Crystal record: BiMn2F9 (P-3m1)

This crystal was built from BiCo2F9 (P321; itself a constructed crystal) by replacing Co by Mn.

How was it computed?
We optimised the atoms and lattice with plane-wave r2SCAN in VASP, keeping the symmetry. For comparison we relaxed it with PBEsol (VASP) and the machine-learned potential PET-OMat-S.

Computing times, on virtual CPUs of a shared Intel Xeon server
Method | k-points | One run
r2SCAN (VASP) | 8×8×5 | not given
r2SCAN (GPAW) | 8×8×5 | 11 min on 8 CPUs
PBEsol (VASP) | 8×8×5 | not given
HSE06 (VASP) | 4×4×3 | not given
PET-OMat-S | n/a | under 1 s on 1 CPU
PBEsol+DMFT (w2dynamics) | 8×8×6 | not given
One run is the wall time to compute the 12-atom cell from scratch, at fixed geometry with those k-points, plus any analysis of its bands, orbitals and charges, which differs between methods. DMFT's k-points and times are for primitive cells, which can have fewer atoms, and one run covers its bands and all the iterations of its loop.

A machine-learned potential finds that this structure, once disturbed, distorts and gains at least 22 meV per atom. The formation energy's elemental references include antiferromagnetic fcc Mn. Bulk BiMn2F9 was computed with parallel spins. At its relaxed geometry under PBEsol, one antiparallel start ends about 345 meV per magnetic atom higher, and no other order was tried.

Where are the atoms?
{"space_group": "P-3m1 (No. 164)", "abc_angstrom": [5.686, 5.686, 7.147], "angles": [90, 90, 120], "sites": [["F", "3f", 0, 0.5, 0.5], ["F", "6i", 0.1775, 0.3551, 0.1943], ["Mn", "2d", 0.3333, 0.6667, 0.3562], ["Bi", "1a", 0, 0, 0]]}

What is known of its stability?
At 0 K, PET-OMat-S finds it unstable, with imaginary vibration at the zone centre (down to 527i cm⁻¹).

What does the calculation predict?
Property | Method and value
Formation energy (eV/atom) | r2SCAN gives −2.722, PBEsol gives −2.394
Spin moment per atom (μB) | r2SCAN gives 0.67, PBEsol gives 0.67
Volume per atom (Å³) | r2SCAN gives 16.68, PBEsol gives 16.57, PET-OMat-S gives 17.51
Bulk modulus (GPa) | PET-OMat-S gives 78

It has no band gap in r2SCAN. Dynamical mean-field theory (PBEsol+DMFT in w2dynamics; U = 6.8 eV and J = 0.76 eV on Mn d; a static U of 12 eV on F p) describes the paramagnet at 600 K. Such results depend on U and J, and a gap is typically 0.6 eV off. The paramagnet is an insulator, whose states are 72% Mn d just below the gap and 84% just above. It has a gap of about 1.5 eV and unscreened d moments of up to 3.9 μB.